Relaxed structures: InOBr on ZrNBr

In the stack, the two sheets are strained by up to about 3% to share a cell.

The stack (Br28In12N16O12Zr16), relaxed in r2SCAN+rVV10:
84
Lattice="7.2769 0 0 -3.6384 12.4033 0 0 0 29.9005" pbc="T T F"
Br 1.82 1.035 6.976
Br 5.458 1.035 6.976
Br -0.001 4.136 6.976
Br 3.638 4.136 6.976
Br -1.819 7.237 6.976
Br 1.819 7.237 6.976
Br -0.001 10.338 6.975
Br 3.638 10.338 6.975
Zr 0.001 0 8.963
Zr 3.639 0 8.963
Zr 1.82 3.102 8.964
Zr 5.458 3.102 8.964
Zr 0.001 6.202 8.963
Zr 3.639 6.202 8.963
Zr -1.819 9.303 8.965
Zr 1.82 9.303 8.965
N 0.001 2.077 9.411
N 3.639 2.077 9.411
N 1.82 5.178 9.411
N 5.458 5.178 9.411
N 0.001 8.279 9.412
N 3.639 8.279 9.412
N -1.819 11.379 9.412
N 1.82 11.379 9.412
N 1.82 3.092 11.144
N 5.458 3.092 11.144
N -0.001 6.192 11.144
N 3.638 6.192 11.144
N -1.819 9.293 11.148
N 1.82 9.293 11.148
N -0.001 12.392 11.145
N 3.638 12.392 11.145
Zr 0.001 2.067 11.59
Zr 3.639 2.067 11.59
Zr 1.818 5.168 11.592
Zr 5.457 5.168 11.592
Zr 0 8.269 11.593
Zr 3.639 8.269 11.593
Zr -1.821 11.37 11.594
Zr 1.818 11.37 11.594
Br 1.816 1.04 13.568
Br 5.454 1.04 13.568
Br 0.004 4.133 13.581
Br 3.642 4.133 13.581
Br -1.821 7.226 13.576
Br 1.817 7.226 13.576
Br 0 10.336 13.596
Br 3.639 10.336 13.596
Br 2.134 0.162 17.019
Br 5.772 0.162 17.019
Br 2.122 4.306 17.007
Br 5.76 4.306 17.007
Br -1.506 8.446 17.013
Br 2.133 8.446 17.013
In 0.311 0.17 18.975
In 3.949 0.17 18.975
In 0.31 4.305 18.971
In 3.948 4.305 18.971
In 0.31 8.439 18.973
In 3.949 8.439 18.973
O 0.309 2.238 19.609
O 3.947 2.238 19.609
O 0.31 6.371 19.611
O 3.949 6.371 19.611
O 0.311 10.506 19.612
O 3.949 10.506 19.612
O 2.129 0.171 20.285
O 5.768 0.171 20.285
O 2.129 4.303 20.283
O 5.768 4.303 20.283
O -1.509 8.438 20.284
O 2.129 8.438 20.284
In 2.128 2.236 20.922
In 5.767 2.236 20.922
In -1.51 6.371 20.923
In 2.129 6.371 20.923
In -1.508 10.506 20.922
In 2.13 10.506 20.922
Br 0.31 2.237 22.881
Br 3.949 2.237 22.881
Br 0.311 6.371 22.881
Br 3.949 6.371 22.881
Br 0.309 10.506 22.881
Br 3.947 10.506 22.881
